Relaxed structures: Pnma IrSi(101) on P-4m2 AlInAs2(001) [zincblende (100)]

5 cells of IrSi(101) on 8 of AlInAs2(001), with [10-1] along [010]; the film is strained by +2.0% and −0.7% in the plane and −0.6% along its normal. The learned potential PET-MAD placed the film on the substrate, for up to three pairs of terminations. DFT then relaxed up to 6 Å on each side of the interface, with the rest of the substrate held and the rest of the film rigid, and the same atoms of each slab alone.

The interface (32 Al, 64 As, 32 In, 60 Ir and 60 Si atoms), relaxed in r2SCAN+rVV10:
248
Lattice="0 8.2796 0 -16.5592 0 0 0 0 48" pbc="T T F"
In -8.283 0.006 7.033
In -0.003 0.006 7.033
In -12.422 4.146 7.033
In -4.143 4.146 7.033
As -12.417 1.679 7.233
As -4.138 1.679 7.233
As -8.28 2.473 7.233
As 0 2.473 7.233
As -16.557 5.818 7.233
As -8.277 5.818 7.233
As -12.42 6.612 7.233
As -4.14 6.612 7.233
Al -14.489 2.067 8.66
Al -10.352 2.068 8.662
Al -6.209 2.067 8.66
Al -2.072 2.068 8.662
Al -14.492 6.207 8.662
Al -10.349 6.206 8.66
Al -6.212 6.207 8.662
Al -2.069 6.206 8.66
As -14.472 4.136 10.034
As -10.365 4.137 10.035
As -6.192 4.136 10.034
As -2.086 4.137 10.035
As -14.505 8.277 10.035
As -10.332 8.275 10.034
As -6.225 8.277 10.035
As -2.053 8.275 10.034
In -12.419 0 11.632
In -8.28 0 11.632
In -4.14 0 11.632
In 0 0 11.632
In -12.419 4.14 11.632
In -8.28 4.14 11.632
In -4.14 4.14 11.632
In 0 4.14 11.632
As -12.419 2.07 13.233
As -8.28 2.07 13.233
As -4.14 2.07 13.233
As 0 2.07 13.233
As -12.419 6.21 13.233
As -8.28 6.21 13.233
As -4.14 6.21 13.233
As 0 6.21 13.233
Al -14.489 2.07 14.581
Al -10.35 2.07 14.581
Al -6.21 2.07 14.581
Al -2.07 2.07 14.581
Al -14.489 6.21 14.581
Al -10.35 6.21 14.581
Al -6.21 6.21 14.581
Al -2.07 6.21 14.581
As -14.489 0 15.929
As -10.35 0 15.929
As -6.21 0 15.929
As -2.07 0 15.929
As -14.489 4.14 15.929
As -10.35 4.14 15.929
As -6.21 4.14 15.929
As -2.07 4.14 15.929
In -12.419 0 17.53
In -8.28 0 17.53
In -4.14 0 17.53
In 0 0 17.53
In -12.419 4.14 17.53
In -8.28 4.14 17.53
In -4.14 4.14 17.53
In 0 4.14 17.53
As -12.419 2.07 19.131
As -8.28 2.07 19.131
As -4.14 2.07 19.131
As 0 2.07 19.131
As -12.419 6.21 19.131
As -8.28 6.21 19.131
As -4.14 6.21 19.131
As 0 6.21 19.131
Al -14.489 2.07 20.479
Al -10.35 2.07 20.479
Al -6.21 2.07 20.479
Al -2.07 2.07 20.479
Al -14.489 6.21 20.479
Al -10.35 6.21 20.479
Al -6.21 6.21 20.479
Al -2.07 6.21 20.479
As -14.489 0 21.827
As -10.35 0 21.827
As -6.21 0 21.827
As -2.07 0 21.827
As -14.489 4.14 21.827
As -10.35 4.14 21.827
As -6.21 4.14 21.827
As -2.07 4.14 21.827
In -12.419 0 23.428
In -8.28 0 23.428
In -4.14 0 23.428
In 0 0 23.428
In -12.419 4.14 23.428
In -8.28 4.14 23.428
In -4.14 4.14 23.428
In 0 4.14 23.428
As -12.411 2.007 24.977
As -0.064 2.075 25.021
As -16.538 6.207 25.033
As -12.398 6.222 25.002
As -8.304 6.209 25.039
As -4.137 2.048 25.079
As -8.294 2.115 25.076
As -4.125 6.247 25.075
Al -14.519 1.797 26.272
Al -10.402 1.978 26.419
Al -14.418 6.233 26.402
Al -6.224 2.05 26.473
Al -2.063 2.051 26.526
Al -10.414 6.233 26.452
Al -6.226 6.247 26.451
Al -2.033 6.271 26.493
As -13.988 3.897 27.395
As -11.25 4.054 27.72
As -5.811 4.138 27.823
As -2.586 4.168 27.822
As -9.879 8.246 27.812
As -6.629 0.006 27.871
As -1.263 0.015 27.865
As -14.893 8.186 27.875
In -3.983 0.015 28.046
In -16.489 4.655 27.957
In -8.478 4.747 27.952
In -12.327 0.456 28.78
Si -10.268 2.816 29.823
Si -13.927 3.579 29.797
Si -7.314 2.738 29.882
Si -4.029 2.682 29.92
Si -0.719 2.698 29.872
Ir -14.35 0.2 30.343
Ir -10.156 0.488 30.31
Ir -7.028 0.462 30.347
Ir -11.832 4.574 30.302
Ir -0.966 0.431 30.369
Ir -5.698 4.508 30.389
Ir -2.393 4.482 30.394
Si -4.013 6.278 30.403
Si -7.236 6.379 30.425
Si -0.791 6.369 30.4
Si -14.042 6.153 30.52
Si -10.4 6.42 30.529
Ir -4.008 0.404 30.637
Ir -15.918 4.53 30.586
Ir -8.783 4.557 30.606
Ir -13.97 2.626 32.02
Ir -12.277 6.837 32.012
Si -12.317 0.949 32.224
Ir -10.606 2.596 32.16
Ir -7.132 2.615 32.232
Ir -0.815 2.597 32.219
Ir -2.36 6.74 32.174
Ir -15.709 6.791 32.227
Ir -5.634 6.753 32.175
Ir -8.821 6.861 32.221
Si -15.644 0.943 32.288
Ir -4.003 2.692 32.267
Si -5.603 0.875 32.399
Si -2.387 0.875 32.394
Si -8.869 0.995 32.381
Si -12.243 4.445 32.755
Si -5.623 4.475 32.946
Si -2.353 4.455 32.943
Si -15.621 4.434 32.997
Si -8.928 4.465 33.025
Si -13.935 6.402 33.825
Si -10.622 6.423 33.829
Si -3.992 6.347 33.91
Si -7.263 6.361 33.937
Si -0.714 6.351 33.929
Si -10.632 1.616 34.385
Si -0.683 1.568 34.436
Si -13.915 1.653 34.355
Si -7.282 1.588 34.456
Si -3.988 1.623 34.468
Ir -13.834 4.067 34.498
Ir -10.702 4.078 34.544
Ir -12.306 8.168 34.527
Ir -7.251 4.033 34.627
Ir -0.724 4.019 34.63
Ir -5.61 8.145 34.603
Ir -2.372 8.139 34.599
Ir -15.52 8.215 34.578
Ir -8.972 8.199 34.606
Ir -3.99 4.056 34.653
Ir -15.581 2.131 36.27
Ir -12.269 2.131 36.27
Ir -8.958 2.131 36.27
Ir -5.646 2.131 36.27
Ir -2.334 2.131 36.27
Ir -13.925 6.294 36.32
Ir -10.614 6.294 36.32
Ir -7.302 6.294 36.32
Ir -3.99 6.294 36.32
Ir -0.678 6.294 36.32
Si -15.58 4.582 36.48
Si -12.268 4.582 36.48
Si -8.956 4.582 36.48
Si -5.644 4.582 36.48
Si -2.332 4.582 36.48
Si -15.585 8.098 37.03
Si -12.273 8.098 37.03
Si -8.961 8.098 37.03
Si -5.649 8.098 37.03
Si -2.337 8.098 37.03
Si -13.926 1.739 37.977
Si -10.614 1.739 37.977
Si -7.302 1.739 37.977
Si -3.99 1.739 37.977
Si -0.678 1.739 37.977
Ir -15.586 3.498 38.64
Ir -12.274 3.498 38.64
Ir -8.962 3.498 38.64
Ir -5.65 3.498 38.64
Ir -2.338 3.498 38.64
Si -13.929 5.277 38.596
Si -10.617 5.277 38.596
Si -7.305 5.277 38.596
Si -3.993 5.277 38.596
Si -0.681 5.277 38.596
Ir -13.931 7.718 38.729
Ir -10.619 7.718 38.729
Ir -7.307 7.718 38.729
Ir -3.995 7.718 38.729
Ir -0.683 7.718 38.729
Ir -15.586 5.813 40.255
Ir -12.274 5.813 40.255
Ir -8.962 5.813 40.255
Ir -5.65 5.813 40.255
Ir -2.338 5.813 40.255
Ir -13.931 1.744 40.396
Ir -10.619 1.744 40.396
Ir -7.307 1.744 40.396
Ir -3.995 1.744 40.396
Ir -0.684 1.744 40.396
Si -15.587 8.189 40.543
Si -12.275 8.189 40.543
Si -8.963 8.189 40.543
Si -5.652 8.189 40.543
Si -2.34 8.189 40.543
Si -15.59 3.521 41.004
Si -12.278 3.521 41.004
Si -8.966 3.521 41.004
Si -5.654 3.521 41.004
Si -2.342 3.521 41.004

The strained slab of Pnma IrSi(101) alone (60 Ir and 60 Si atoms), relaxed in r2SCAN+rVV10:
120
Lattice="0 8.2796 0 -16.5592 0 0 0 0 25.6" pbc="T T F"
Si -10.351 2.568 7.25
Si -7.196 2.552 7.21
Si -4.084 2.552 7.21
Si -0.929 2.567 7.25
Si -13.92 3.493 7.258
Si -7.19 6.255 7.563
Si -4.09 6.255 7.563
Si -10.4 6.253 7.694
Si -0.88 6.253 7.695
Ir -15.987 4.394 7.807
Ir -11.853 4.395 7.807
Ir -8.749 4.384 7.796
Ir -5.64 4.374 7.79
Ir -2.531 4.384 7.796
Si -13.919 6.056 7.864
Ir -7.172 0.319 7.967
Ir -4.109 0.319 7.967
Ir -13.919 0.148 8.132
Ir -10.421 0.318 8.055
Ir -0.86 0.317 8.055
Ir -13.92 2.622 9.468
Ir -15.676 6.669 9.509
Ir -12.162 6.67 9.509
Ir -8.721 6.685 9.492
Ir -5.64 6.664 9.518
Ir -2.561 6.685 9.492
Si -15.617 0.865 9.607
Si -12.223 0.865 9.607
Ir -10.467 2.638 9.619
Ir -7.252 2.633 9.611
Ir -4.028 2.632 9.611
Ir -0.813 2.638 9.619
Si -8.842 0.827 9.715
Si -5.64 0.837 9.733
Si -2.439 0.827 9.715
Si -15.632 4.362 10.237
Si -12.208 4.361 10.238
Si -8.898 4.411 10.261
Si -5.64 4.388 10.262
Si -2.382 4.411 10.261
Si -13.919 6.335 11.166
Si -10.53 6.315 11.206
Si -0.75 6.315 11.205
Si -7.245 6.303 11.305
Si -4.036 6.303 11.305
Si -13.921 1.596 11.743
Si -10.599 1.564 11.772
Si -7.291 1.581 11.807
Si -3.991 1.582 11.807
Si -0.683 1.564 11.772
Ir -13.92 4.027 11.905
Ir -8.925 8.108 11.937
Ir -5.641 8.114 11.95
Ir -2.358 8.108 11.937
Ir -15.556 8.152 11.889
Ir -12.285 8.153 11.889
Ir -10.574 4.027 11.991
Ir -7.279 4.015 12.012
Ir -4.002 4.015 12.012
Ir -0.706 4.027 11.991
Ir -15.576 2.094 13.629
Ir -12.264 2.094 13.629
Ir -8.952 2.094 13.629
Ir -5.64 2.094 13.629
Ir -2.328 2.094 13.629
Ir -13.92 6.256 13.679
Ir -10.608 6.256 13.679
Ir -7.296 6.256 13.679
Ir -3.985 6.256 13.679
Ir -0.673 6.256 13.679
Si -15.574 4.545 13.839
Si -12.262 4.545 13.839
Si -8.951 4.545 13.839
Si -5.639 4.545 13.839
Si -2.327 4.545 13.839
Si -15.579 8.06 14.389
Si -12.267 8.06 14.389
Si -8.956 8.06 14.389
Si -5.644 8.06 14.389
Si -2.332 8.06 14.389
Si -13.92 1.701 15.335
Si -10.608 1.701 15.335
Si -7.297 1.701 15.335
Si -3.985 1.701 15.335
Si -0.673 1.701 15.335
Ir -15.58 3.46 15.999
Ir -12.268 3.46 15.999
Ir -8.956 3.46 15.999
Ir -5.644 3.46 15.999
Ir -2.333 3.46 15.999
Si -13.923 5.239 15.956
Si -10.611 5.239 15.956
Si -7.3 5.239 15.956
Si -3.988 5.239 15.956
Si -0.676 5.239 15.956
Ir -13.925 7.681 16.088
Ir -10.613 7.681 16.088
Ir -7.301 7.681 16.088
Ir -3.99 7.681 16.088
Ir -0.678 7.681 16.088
Ir -15.58 5.776 17.614
Ir -12.268 5.776 17.614
Ir -8.956 5.776 17.614
Ir -5.645 5.776 17.614
Ir -2.333 5.776 17.614
Ir -13.925 1.706 17.755
Ir -10.614 1.706 17.755
Ir -7.302 1.706 17.755
Ir -3.99 1.706 17.755
Ir -0.678 1.706 17.755
Si -15.582 8.152 17.902
Si -12.27 8.152 17.902
Si -8.958 8.152 17.902
Si -5.646 8.152 17.902
Si -2.334 8.152 17.902
Si -15.584 3.484 18.363
Si -12.272 3.484 18.363
Si -8.961 3.484 18.363
Si -5.649 3.484 18.363
Si -2.337 3.484 18.363
